Relaxed structures from a DFT study of a vacancy of As next to interstitial H in AlAs (F-43m)

They can include metastable forms and reference structures, such as a clean host or a free molecule. Learned potentials proposed many of the starting structures, and made any amorphous part.

A periodic cell (Al128As127H, charge +2), relaxed in r2SCAN:
256
Lattice="-11.3574 11.3574 11.3574 11.3574 -11.3574 11.3574 11.3574 11.3574 -11.3574" pbc="T T T"
As 12.761 9.933 -9.934
Al 11.349 8.511 -8.51
Al 8.527 11.349 -8.509
As 7.101 7.089 -7.088
As 12.768 7.092 -7.089
As 9.93 9.917 -7.078
As 7.11 12.773 -7.09
Al 5.676 5.677 -5.671
Al 11.348 5.672 -5.669
Al 14.186 8.514 -5.675
Al 11.349 11.349 -5.672
Al 5.694 11.352 -5.673
Al 8.519 8.489 -5.65
As 15.61 7.097 -4.258
As 12.768 9.928 -4.253
As 9.936 12.774 -4.253
As 7.097 4.247 -4.245
As 12.763 4.25 -4.241
As 9.927 7.049 -4.21
As 7.101 9.927 -4.249
As 4.275 12.765 -4.245
Al 5.663 2.846 -2.836
Al 17.052 2.845 -2.845
Al 8.51 5.614 -2.775
Al 14.19 5.677 -2.838
Al 5.676 8.51 -2.838
Al 11.348 8.508 -2.833
Al 8.516 11.356 -2.835
Al 5.687 14.201 -2.827
Al 2.843 17.041 -2.831
As 12.82 1.454 -1.445
As 4.245 4.256 -1.417
As 15.625 4.264 -1.425
As 7.097 7.084 -1.408
As 12.763 7.08 -1.411
As 4.254 9.933 -1.424
As 9.936 9.935 -1.417
As 1.42 12.776 -1.418
As 7.098 12.774 -1.414
As 4.257 15.617 -1.417
As 9.912 4.127 -1.288
Al 22.707 0 0
Al 2.815 2.841 -0.002
Al 14.266 2.826 0.013
Al 5.663 5.675 -0.007
Al 11.323 5.683 0.006
Al 2.834 8.516 -0.005
Al 8.507 8.527 -0.003
Al 14.189 8.518 -0.003
Al -0.002 11.356 0.001
Al 5.67 11.358 -0.003
Al 2.838 14.197 0.004
Al 8.514 14.195 0.006
Al -0.006 17.03 0.004
Al 5.671 17.035 0.006
Al 2.815 19.867 0.005
Al 8.391 2.721 0.118
As 4.235 1.42 1.42
H 8.971 1.42 1.419
As 15.668 1.42 1.419
As 21.29 1.42 1.419
As 1.404 4.263 1.416
As 12.82 4.284 1.386
As 4.253 7.092 1.42
As 9.934 7.111 1.422
As 1.419 9.937 1.418
As 7.09 9.939 1.418
As -1.419 12.777 1.419
As 4.256 12.777 1.42
As 1.419 15.617 1.421
As 7.09 15.616 1.421
As -1.422 18.45 1.423
As 12.82 -1.445 1.453
As 7.07 4.251 1.463
Al 8.395 0.123 2.716
Al 5.663 -2.835 2.846
Al 17.052 -2.845 2.845
Al 2.815 -0.002 2.841
Al 14.265 0.013 2.826
Al -0.008 2.839 2.839
Al -2.833 5.687 2.84
Al 2.815 5.687 2.835
Al 8.505 5.712 2.825
Al -0.006 8.524 2.835
Al 5.671 8.519 2.833
Al 11.36 8.532 2.841
Al 2.838 11.357 2.835
Al 8.514 11.359 2.833
Al -0.002 14.197 2.838
Al 5.67 14.196 2.842
Al -2.841 17.031 2.84
Al 2.834 17.038 2.844
Al 5.608 2.859 2.86
Al 17.073 2.851 2.85
Al 14.244 5.718 2.856
Al 11.688 3.163 3.163
As 9.911 -1.287 4.126
As 7.097 -4.244 4.247
As 12.763 -4.241 4.25
As 4.245 -1.417 4.256
As 15.625 -1.424 4.264
As 1.404 1.416 4.263
As 12.82 1.386 4.284
As 7.071 1.463 4.251
As -1.424 4.26 4.26
As 4.217 4.276 4.276
As 9.9 4.282 4.283
As 15.633 4.262 4.262
As -4.258 7.102 4.258
As 1.408 7.106 4.259
As 7.089 7.099 4.262
As 12.779 7.102 4.257
As -1.425 9.942 4.257
As 4.257 9.937 4.256
As 9.933 9.94 4.254
As 1.421 12.779 4.257
As 7.098 12.78 4.254
As -1.421 15.614 4.261
As 4.254 15.622 4.263
Al 8.51 -2.774 5.613
Al 5.676 -5.67 5.677
Al 11.348 -5.668 5.672
Al 14.19 -2.838 5.677
Al 5.663 -0.006 5.674
Al 11.322 0.006 5.683
Al -2.833 2.84 5.686
Al 2.815 2.835 5.687
Al 8.504 2.824 5.712
Al 14.244 2.856 5.717
Al -5.666 5.688 5.688
Al -0.001 5.674 5.674
Al 5.667 5.678 5.678
Al 11.372 5.712 5.712
Al -2.842 8.524 5.673
Al 2.843 8.513 5.67
Al 8.516 8.523 5.673
Al 0.003 11.356 5.665
Al 5.687 11.353 5.666
Al -2.85 14.2 5.669
Al 2.831 14.199 5.679
As 9.927 -4.209 7.048
As 7.101 -7.087 7.088
As 12.768 -7.089 7.092
As 15.61 -4.258 7.097
As 7.097 -1.408 7.084
As 12.763 -1.41 7.08
As 4.253 1.42 7.092
As 9.934 1.422 7.111
As -4.258 4.258 7.102
As 1.408 4.26 7.106
As 7.089 4.262 7.099
As 12.779 4.257 7.102
As -1.432 7.091 7.091
As 4.256 7.099 7.099
As 9.925 7.106 7.106
As 15.613 7.097 7.097
As -4.269 9.935 7.098
As 1.422 9.939 7.094
As 7.1 9.938 7.094
As 12.765 9.937 7.09
As -7.104 12.776 7.105
As -1.424 12.775 7.086
As 4.275 12.789 7.084
Al 11.349 -8.509 8.511
Al 14.186 -5.675 8.514
Al 8.519 -5.649 8.488
Al 5.676 -2.837 8.51
Al 11.348 -2.832 8.508
Al 2.834 -0.005 8.516
Al 8.507 -0.003 8.527
Al 14.188 -0.003 8.518
Al -0.006 2.835 8.524
Al 5.671 2.833 8.519
Al 11.36 2.841 8.532
Al -2.842 5.673 8.524
Al 2.843 5.67 8.513
Al 8.516 5.673 8.523
Al -5.691 8.519 8.519
Al 0.015 8.484 8.484
Al 5.691 8.509 8.508
Al 11.357 8.522 8.522
Al 2.886 11.34 8.479
Al -2.853 11.372 8.484
Al 8.525 11.357 8.51
Al -0.034 14.191 8.513
As 12.761 -9.934 9.933
As 9.93 -7.078 9.917
As 12.768 -4.253 9.928
As 7.101 -4.249 9.927
As 4.254 -1.424 9.932
As 9.936 -1.417 9.935
As 1.419 1.418 9.937
As 7.09 1.418 9.938
As -1.425 4.257 9.942
As 4.257 4.256 9.937
As 9.933 4.254 9.94
As -4.269 7.098 9.935
As 1.422 7.094 9.939
As 7.1 7.095 9.938
As 12.765 7.09 9.937
As -7.14 9.921 9.921
As -1.458 9.914 9.914
As 4.275 9.935 9.935
As 9.934 9.937 9.937
As -4.288 12.733 9.945
As 7.11 12.781 9.929
Al 0.331 11.033 11.033
Al 8.527 -8.509 11.348
Al 11.349 -5.672 11.349
Al 2.886 8.479 11.34
Al -5.75 11.336 11.337
Al 5.715 11.346 11.346
Al 5.694 -5.673 11.352
Al 8.516 -2.835 11.356
Al -0.002 0.001 11.356
Al 5.67 -0.003 11.358
Al 2.838 2.835 11.357
Al 8.514 2.833 11.359
Al 0.002 5.665 11.356
Al 5.687 5.666 11.353
Al -2.853 8.485 11.372
Al 8.525 8.51 11.357
As -4.287 9.945 12.734
As 7.11 -7.09 12.773
As 9.936 -4.253 12.773
As 4.275 -4.245 12.765
As 1.42 -1.418 12.775
As 7.098 -1.414 12.774
As -1.42 1.42 12.777
As 4.256 1.42 12.777
As 1.42 4.257 12.778
As 7.098 4.254 12.779
As -7.104 7.105 12.776
As -1.423 7.086 12.774
As 4.275 7.084 12.789
As 7.11 9.93 12.781
Al 5.687 -2.827 14.201
Al 2.838 0.004 14.197
Al 8.514 0.006 14.195
Al -0.002 2.838 14.197
Al 5.67 2.842 14.196
Al -2.85 5.67 14.2
Al 2.831 5.679 14.199
Al -0.035 8.514 14.191
As 4.257 -1.417 15.616
As 1.419 1.421 15.617
As 7.09 1.421 15.615
As -1.422 4.261 15.614
As 4.254 4.263 15.621
Al 2.843 -2.831 17.041
Al -0.006 0.004 17.03
Al 5.671 0.006 17.035
Al -2.841 2.84 17.031
Al 2.834 2.844 17.038
As -1.422 1.423 18.449
Al 2.815 0.005 19.867

A periodic cell (Al128As127H, charge +2), relaxed in HSE06:
256
Lattice="-11.3649 11.3649 11.3649 11.3649 -11.3649 11.3649 11.3649 11.3649 -11.3649" pbc="T T T"
Al 11.374 8.523 -8.524
Al 8.575 11.377 -8.536
As 7.104 7.101 -7.102
As 12.785 7.102 -7.101
As 9.946 9.943 -7.102
As 7.114 12.752 -7.091
Al 11.363 5.684 -5.683
Al 8.524 8.523 -5.682
Al 14.206 8.519 -5.678
Al 5.67 11.377 -5.631
As 7.105 4.261 -4.261
As 12.785 4.262 -4.261
As 4.269 7.098 -4.256
As 9.942 7.104 -4.263
As 15.624 7.095 -4.254
As 7.104 9.943 -4.26
As 12.786 9.942 -4.261
As 9.949 12.778 -4.256
As 4.26 12.787 -4.227
Al 5.681 2.842 -2.843
Al 11.371 2.847 -2.835
Al 2.838 5.678 -2.837
Al 8.523 5.684 -2.843
Al 14.2 5.676 -2.835
Al 5.682 8.523 -2.832
Al 11.363 8.524 -2.842
Al 2.83 11.355 -2.816
Al 8.524 11.365 -2.832
Al 5.692 14.216 -2.816
Al 2.841 17.049 -2.834
As 18.491 1.469 -1.454
As 1.427 1.423 -1.425
As 7.1 1.421 -1.423
As 12.804 1.428 -1.402
As 15.619 4.243 -1.402
As 4.263 4.262 -1.421
As 9.945 4.262 -1.421
As 1.422 7.105 -1.422
As 7.105 7.102 -1.42
As 12.785 7.102 -1.421
As 4.263 9.941 -1.414
As 9.945 9.942 -1.42
As 1.416 12.788 -1.414
As 7.106 12.784 -1.414
As 4.259 15.631 -1.414
As 1.419 18.47 -1.419
Al 5.681 0.002 -0.001
Al 11.332 0.03 -0.026
Al 2.846 2.841 0
Al 8.511 2.849 -0.008
Al 0.007 5.684 0
Al 5.681 5.684 -0.001
Al 11.371 5.676 -0.006
Al 2.84 8.521 0.006
Al 8.528 8.519 0
Al -0.004 11.364 0.005
Al 5.683 11.363 0.006
Al 2.841 14.206 0.006
Al 0.004 17.043 -0.003
Al 14.257 2.79 0.051
H 15.214 1.833 1.007
As 1.427 -1.424 1.422
As 7.098 -1.421 1.42
As -1.386 1.422 1.42
As 4.262 1.42 1.421
As 9.927 1.422 1.419
As 12.804 4.243 1.413
As 1.427 4.266 1.419
As 7.1 4.264 1.42
As -1.412 7.115 1.412
As 4.263 7.103 1.421
As 9.952 7.095 1.418
As 1.421 9.946 1.42
As 7.106 9.94 1.419
As -1.421 12.785 1.422
As 4.262 12.785 1.421
As 9.944 12.784 1.421
As 1.419 15.627 1.422
As 7.101 15.626 1.42
As -1.416 18.463 1.428
As 18.479 -1.432 1.454
Al 5.678 -2.841 2.843
Al 2.847 -0.002 2.843
Al 8.508 -0.001 2.842
Al 5.681 2.842 2.839
Al 11.332 2.867 2.811
Al 2.846 5.686 2.842
Al 8.52 5.686 2.836
Al 14.18 5.715 2.811
Al 0.005 8.532 2.845
Al 5.683 8.524 2.838
Al 11.36 8.527 2.836
Al -2.842 11.368 2.843
Al 2.84 11.367 2.84
Al 8.523 11.363 2.838
Al -0.002 14.207 2.84
Al 5.679 14.207 2.84
Al -2.841 17.038 2.841
Al 2.84 17.049 2.84
Al 0.024 2.851 2.851
Al -2.812 5.716 2.851
Al 13.902 -0.274 3.115
Al 17.321 3.144 3.115
As 7.101 -4.261 4.261
As 4.26 -1.424 4.266
As 9.938 -1.42 4.261
As 15.66 -1.432 4.274
As 1.427 1.419 4.265
As 7.098 1.421 4.262
As 12.752 1.469 4.286
As -1.418 4.264 4.26
As 4.261 4.261 4.26
As 9.938 4.265 4.263
As 15.578 4.295 4.286
As 1.42 7.103 4.26
As 7.102 7.104 4.26
As 12.782 7.109 4.263
As -1.422 9.946 4.261
As 4.261 9.944 4.257
As 9.943 9.945 4.26
As -4.259 12.787 4.266
As 1.418 12.786 4.259
As 7.103 12.786 4.257
As -1.42 15.626 4.264
As 4.261 15.629 4.259
Al 5.676 -5.678 5.679
Al 11.358 -5.689 5.687
Al 14.191 -2.868 5.709
Al 8.515 -2.846 5.687
Al 0.009 0 5.683
Al 5.678 -0.001 5.682
Al 11.331 -0.01 5.712
Al 2.847 2.842 5.685
Al 8.515 2.842 5.679
Al 14.215 2.832 5.734
Al -2.815 2.856 5.71
Al -5.673 5.716 5.712
Al 0.006 5.689 5.687
Al 5.686 5.677 5.674
Al 11.362 5.685 5.677
Al -2.837 8.532 5.687
Al 2.84 8.527 5.674
Al 8.528 8.519 5.675
Al -5.682 11.368 5.682
Al -0.005 11.37 5.679
Al 5.683 11.364 5.668
Al -2.837 14.206 5.687
Al 2.833 14.214 5.671
Al 8.52 14.207 5.674
Al -5.683 17.038 5.683
As 12.787 -7.102 7.101
As 9.942 -4.262 7.103
As 7.101 -1.42 7.102
As 12.783 -1.419 7.106
As 4.261 1.419 7.103
As 9.932 1.429 7.113
As -4.264 4.264 7.106
As 1.419 4.26 7.101
As 7.101 4.262 7.103
As 12.78 4.267 7.106
As -7.112 7.115 7.113
As -1.421 7.105 7.103
As 4.252 7.094 7.091
As 9.944 7.103 7.102
As -4.263 9.946 7.102
As 1.417 9.943 7.097
As 7.102 9.945 7.097
As -7.102 12.785 7.103
As -1.413 12.788 7.111
As 4.26 12.787 7.087
Al 11.372 -8.524 8.522
Al 8.518 -5.68 8.521
Al 5.676 -2.838 8.52
Al 11.358 -2.846 8.53
Al 2.84 0.001 8.522
Al 8.515 -0.004 8.529
Al 0.004 2.844 8.528
Al 5.683 2.836 8.52
Al 11.363 2.841 8.531
Al -2.837 5.689 8.53
Al 2.841 5.675 8.522
Al 8.528 5.676 8.517
Al -5.679 8.532 8.529
Al -0.003 8.529 8.521
Al 5.692 8.494 8.49
Al 11.37 8.519 8.517
Al -8.519 11.364 8.52
Al -2.845 11.37 8.52
Al 2.815 11.395 8.491
Al 8.553 11.355 8.49
Al 5.652 14.232 8.491
As 9.947 -7.098 9.939
As 7.104 -4.256 9.941
As 4.261 -1.418 9.942
As 9.944 -1.419 9.944
As 1.42 1.419 9.944
As 7.101 1.421 9.945
As -1.423 4.26 9.943
As 4.259 4.255 9.94
As 9.942 4.263 9.946
As -4.264 7.103 9.944
As 1.415 7.1 9.939
As 7.101 7.1 9.943
As -7.104 9.946 9.945
As -1.427 9.943 9.941
As 4.213 9.921 9.911
As 9.947 9.946 9.943
Al 5.956 11.091 11.062
Al 5.652 -5.65 11.339
Al 8.575 -8.533 11.374
Al 2.833 -2.83 11.357
Al 8.52 -2.833 11.365
Al -0.002 0.001 11.364
Al 5.679 0.001 11.364
Al -2.839 2.842 11.371
Al 2.841 2.835 11.365
Al 8.526 2.835 11.364
Al -5.682 5.686 11.37
Al -0.002 5.675 11.365
Al 5.692 5.658 11.355
Al -8.518 8.521 11.364
Al -2.85 8.527 11.365
Al 2.85 8.472 11.374
Al 8.55 8.497 11.35
Al -11.341 11.355 11.355
As 7.126 -7.07 12.737
As 1.387 9.921 12.737
As 4.26 -4.246 12.784
As 1.418 -1.418 12.785
As 7.103 -1.416 12.785
As 4.262 1.42 12.786
As 1.416 4.255 12.784
As 7.106 4.255 12.787
As -7.104 7.103 12.787
As -1.433 7.094 12.777
As 4.26 7.068 12.784
Al 5.683 -2.827 14.207
Al 2.84 0.001 14.204
Al -0.004 2.836 14.207
Al 5.683 2.835 14.208
Al -2.85 5.677 14.21
Al 2.83 5.658 14.216
Al -0.034 8.494 14.216
Al 5.67 8.472 14.194
As 7.102 -4.256 15.626
As 4.261 -1.416 15.627
As 1.421 1.421 15.625
As -1.421 4.262 15.625
As 4.263 4.255 15.63
As 1.418 7.1 15.625
Al 2.84 -2.833 17.044
Al 0.005 -0.004 17.039
Al 2.84 2.835 17.05
As 1.42 -1.419 18.468
As -1.412 1.429 18.456
As -4.261 4.265 18.462

A periodic cell (Al128As127H, charge +2), relaxed in HSE06:
256
Lattice="-11.3649 11.3649 11.3649 11.3649 -11.3649 11.3649 11.3649 11.3649 -11.3649" pbc="T T T"
Al 11.353 8.53 -8.531
As 12.775 7.109 -7.11
As 9.924 9.953 -7.116
As 7.131 12.75 -7.055
Al 8.521 8.525 -5.688
Al 14.2 8.522 -5.687
Al 11.364 11.362 -5.689
Al 5.668 11.378 -5.61
As 7.108 4.266 -4.265
As 9.942 7.104 -4.267
As 15.627 7.097 -4.267
As 7.108 9.939 -4.251
As 12.78 9.939 -4.265
As 4.273 7.087 -4.242
As 4.261 12.785 -4.206
Al 14.2 5.678 -2.856
Al 2.836 5.669 -2.831
Al 8.532 5.68 -2.842
Al 5.687 8.517 -2.823
Al 11.366 8.515 -2.842
Al 2.828 11.353 -2.802
Al 8.529 11.359 -2.823
Al 5.694 14.218 -2.802
Al 2.834 17.053 -2.823
As 18.461 1.466 -1.449
As 9.959 4.25 -1.42
As 4.264 4.255 -1.418
As 15.672 4.256 -1.449
As 1.421 7.099 -1.418
As 7.114 7.093 -1.416
As 12.797 7.088 -1.42
As 4.266 9.936 -1.407
As 9.954 9.933 -1.416
As 1.411 12.79 -1.407
As 7.11 12.781 -1.407
As 4.256 15.635 -1.407
Al 14.326 2.72 -0.132
Al 5.68 0.007 -0.002
Al 11.329 0.014 -0.012
Al 2.842 2.834 -0.002
Al 8.514 2.845 -0.01
Al 11.431 5.615 -0.005
Al 0.005 5.677 0
Al 5.683 5.677 0
Al 2.84 8.516 0.009
Al 8.553 8.493 0.003
Al -0.009 11.365 0.009
Al 5.691 11.356 0.011
Al 2.831 14.215 0.011
H 15.627 1.419 0.452
As 1.417 -1.418 1.421
As 7.1 -1.416 1.417
As 18.331 -1.285 1.394
As -1.408 1.423 1.419
As 4.261 1.42 1.423
As 9.93 1.418 1.419
As 12.92 4.126 1.395
As 1.422 4.257 1.417
As 7.105 4.259 1.421
As 4.265 7.097 1.42
As 9.995 7.052 1.412
As 1.42 9.944 1.418
As 7.123 9.923 1.415
As 4.261 12.785 1.417
As 1.399 15.648 1.415
Al 5.677 -2.835 2.837
Al 2.841 -0.001 2.841
Al 8.509 -0.002 2.846
Al 19.892 0.005 2.807
Al 0.013 2.843 2.846
Al 5.681 2.842 2.841
Al 11.36 2.835 2.807
Al 2.845 5.676 2.837
Al 8.533 5.675 2.834
Al 14.211 5.686 2.807
Al 0.004 8.529 2.842
Al 5.69 8.516 2.834
Al 11.371 8.513 2.834
Al 2.841 11.365 2.835
Al 8.53 11.356 2.834
Al -0.008 14.215 2.834
Al 5.681 14.206 2.835
Al 2.831 17.054 2.834
Al -2.807 5.718 2.857
Al 13.866 -0.34 3.188
Al 17.386 3.181 3.188
As 18.458 -4.243 4.249
As 9.962 4.252 4.249
As 12.794 7.084 4.249
As 4.264 9.94 4.248
As 1.415 12.789 4.248
As 7.106 12.782 4.248
As 4.257 15.631 4.248
As 12.786 -4.265 4.266
As 4.259 -1.421 4.263
As 9.94 -1.419 4.266
As 15.661 -1.449 4.31
As 1.422 1.419 4.264
As 7.1 1.422 4.264
As 12.756 1.455 4.31
As -1.418 4.26 4.266
As 4.263 4.262 4.263
As 15.591 4.29 4.31
As -4.265 7.106 4.266
As 1.419 7.094 4.251
As 7.112 7.097 4.255
As -1.43 9.943 4.251
As 9.95 9.935 4.255
As -4.262 12.787 4.263
As -1.428 15.636 4.255
Al 14.19 -2.882 5.733
Al 8.514 -2.846 5.687
Al 5.677 -0.001 5.683
Al 11.324 -0.016 5.733
Al 2.844 2.841 5.683
Al 8.523 2.844 5.676
Al -2.802 2.857 5.733
Al -5.668 5.723 5.733
Al 0.007 5.687 5.687
Al 5.686 5.684 5.678
Al 11.365 5.681 5.677
Al -2.838 8.532 5.687
Al 2.845 8.514 5.659
Al 8.526 8.52 5.674
Al 14.203 8.523 5.676
Al -5.683 11.369 5.683
Al -0.01 11.369 5.659
Al 5.683 11.363 5.66
Al 11.362 11.36 5.678
Al -2.84 14.211 5.678
Al 2.838 14.208 5.66
Al -0.005 17.051 5.674
Al 14.219 2.827 5.755
As 9.945 -4.261 7.101
As 7.1 -1.421 7.102
As 12.782 -1.423 7.121
As -1.406 1.408 7.123
As 4.261 1.42 7.102
As 9.928 1.433 7.123
As -4.26 4.264 7.121
As 1.422 4.261 7.102
As 7.106 4.267 7.1
As 12.779 4.267 7.114
As -7.116 7.119 7.123
As -1.423 7.101 7.101
As 4.26 7.109 7.098
As 9.944 7.102 7.098
As -4.263 9.947 7.102
As 1.402 9.926 7.061
As 7.099 9.947 7.091
As 12.779 9.94 7.1
As -1.416 12.784 7.098
As 4.261 12.785 7.08
As 9.937 12.786 7.098
As 1.423 15.624 7.091
Al 8.522 -5.683 8.513
Al 11.355 -2.851 8.538
Al 5.675 -2.84 8.517
Al 2.837 0 8.517
Al 8.51 -0.004 8.534
Al 0.012 2.845 8.534
Al 5.684 2.841 8.517
Al 11.358 2.847 8.542
Al -2.833 5.691 8.538
Al 2.846 5.681 8.517
Al 8.521 5.691 8.523
Al -5.679 8.537 8.534
Al -0.001 8.524 8.513
Al 5.687 8.527 8.509
Al 11.355 8.526 8.523
Al 2.819 11.343 8.452
Al -2.843 11.371 8.517
Al 8.519 11.359 8.509
Al -5.684 14.209 8.517
Al 0.003 14.211 8.509
Al 5.703 14.227 8.452
As 9.945 -7.1 9.936
As 7.106 -4.261 9.936
As 4.259 -1.42 9.938
As 9.94 -1.42 9.947
As 1.426 1.418 9.947
As 7.096 1.423 9.947
As -1.418 4.26 9.947
As 4.263 4.261 9.938
As 9.933 4.273 9.949
As -4.264 7.106 9.947
As 1.416 7.102 9.936
As 7.09 7.118 9.945
As 12.773 7.113 9.949
As -1.423 9.941 9.936
As -7.107 9.95 9.947
As 4.215 9.95 9.916
As 9.928 9.956 9.945
As 1.426 12.739 9.916
As -4.264 12.787 9.938
Al 5.559 11.487 11.235
Al 8.558 -8.538 11.353
Al 5.668 -5.647 11.353
Al 2.837 -2.832 11.355
Al 8.517 -2.836 11.364
Al 0.004 -0.002 11.365
Al 5.675 0.002 11.363
Al -2.834 2.841 11.374
Al 2.847 2.839 11.363
Al 8.518 2.842 11.365
Al -5.683 5.69 11.374
Al 0.004 5.677 11.365
Al 5.685 5.673 11.355
Al 11.333 5.713 11.368
Al -8.526 8.528 11.365
Al -2.848 8.529 11.364
Al 2.854 8.488 11.353
Al 8.455 8.591 11.36
Al -11.357 11.361 11.355
As 7.131 -7.075 12.748
As 1.391 9.915 12.748
As 9.952 -4.253 12.775
As 4.263 -4.249 12.783
As 1.422 -1.424 12.786
As 7.097 -1.419 12.782
As -1.415 1.417 12.785
As 4.261 1.42 12.788
As 9.937 1.424 12.785
As -4.263 4.262 12.783
As 1.424 4.259 12.782
As 7.099 4.264 12.786
As -7.108 7.109 12.785
As -1.431 7.094 12.775
As 4.258 7.09 12.783
As 9.892 7.154 12.777
Al 5.683 -2.828 14.211
Al 2.839 0.001 14.206
Al 8.516 0.004 14.202
Al 0.005 2.837 14.202
Al 5.682 2.84 14.206
Al -2.848 5.677 14.207
Al 2.838 5.668 14.211
Al 8.516 5.693 14.199
Al -0.037 8.488 14.222
Al 5.676 8.52 14.172
As 4.259 -1.419 15.629
As 1.419 1.419 15.628
As -1.413 4.263 15.616
As 4.263 4.26 15.629
As -4.262 7.111 15.616
Al -2.833 2.836 17.024
Al 2.84 2.837 17.047
Al -5.688 5.691 17.024
Al 5.684 5.683 17.041
Al -0.006 5.674 17.052
As -4.245 4.28 18.426
As 4.261 1.42 18.467
As 1.42 4.259 18.467
Al 2.841 -0.003 19.882
Al 0 2.835 19.882
As 1.42 1.419 21.303
